V4SiS8 (F-43m)

This crystal was derived from V4SiSe8 (F-43m; itself a constructed crystal) by replacing Se by S.

How was it computed?
The geometry is from PBEsol (our DFT code, 420 eV cutoff) under symmetry constraints. Single-point runs followed with the hybrid HSE06 (VASP). Values from the machine-learned potential PET-OMat-S follow a separate relaxation.

Computing times, on virtual CPUs of a shared AMD EPYC server
Method | k-points | One run
PBEsol (our DFT code) | 6×6×6 | 55 s on 1 CPU
rMS-RPBEl (VASP) | 6×6×6 | not given
r2SCAN (our DFT code) | 6×6×6 | 52 s on 1 CPU
HSE06 (VASP) | 3×3×3 | not given
PET-OMat-S | n/a | under 1 s on 1 CPU
PBEsol+DMFT (w2dynamics) | 6×6×6 | not given
One run is the wall time to compute the 13-atom cell from scratch, at fixed geometry with those k-points, plus any analysis of its bands, orbitals and charges, which differs between methods. DMFT's k-points and times are for primitive cells, which can have fewer atoms, and one run covers its bands and all the iterations of its loop.

The formation energy's elemental references include the S8 molecule. Bulk V4SiS8 was computed with parallel spins. At its relaxed geometry under PBEsol, one antiparallel start ends within 15 meV per magnetic atom, so the true order is left open.

Where are the atoms?
data_V4SiS8
_symmetry_space_group_name_H-M 'F-43m'
_symmetry_Int_Tables_number 216
_cell_length_a 9.445
_cell_length_b 9.445
_cell_length_c 9.445
_cell_angle_alpha 90
_cell_angle_beta 90
_cell_angle_gamma 90
loop_
_atom_site_label
_atom_site_fract_x
_atom_site_fract_y
_atom_site_fract_z
Si1 0 0 0
V1 0.1025 0.1025 0.3975
S1 0.1332 0.1332 0.1332
S2 0.1318 0.1318 0.6318

What is known of its stability?
At 0 K, PBEsol finds it unstable, with imaginary vibration at the zone centre (down to 62i cm⁻¹).

What does the calculation predict?
Property | Method and value
Formation energy (eV/atom) | PBEsol gives −0.995, PET-OMat-S gives −0.899
Spin moment per atom (μB) | PBEsol gives 0.13, HSE06 gives 0.31
Volume per atom (Å³) | PBEsol gives 16.20, PET-OMat-S gives 17.05
Bulk modulus (GPa) | PET-OMat-S gives 73

It has no band gap in PBEsol, and the states at the Fermi level are mainly V d. The hybrid HSE06 in our DFT code has no result, as its electronic state failed the program's own checks. The hybrid HISS in our DFT code has no result, as its electronic state failed the program's own checks. Dynamical mean-field theory (PBEsol+DMFT in w2dynamics; U = 4.9 eV and J = 0.64 eV on V d; a static U of 3 eV on S p) describes the paramagnet at 600 K. Such results depend on U and J, and some true Mott insulators stay metals. The paramagnet is a metal whose quasiparticles are damped, so its mass enhancement is rough. It has a mass enhancement of 1.8 and no large unscreened d moment.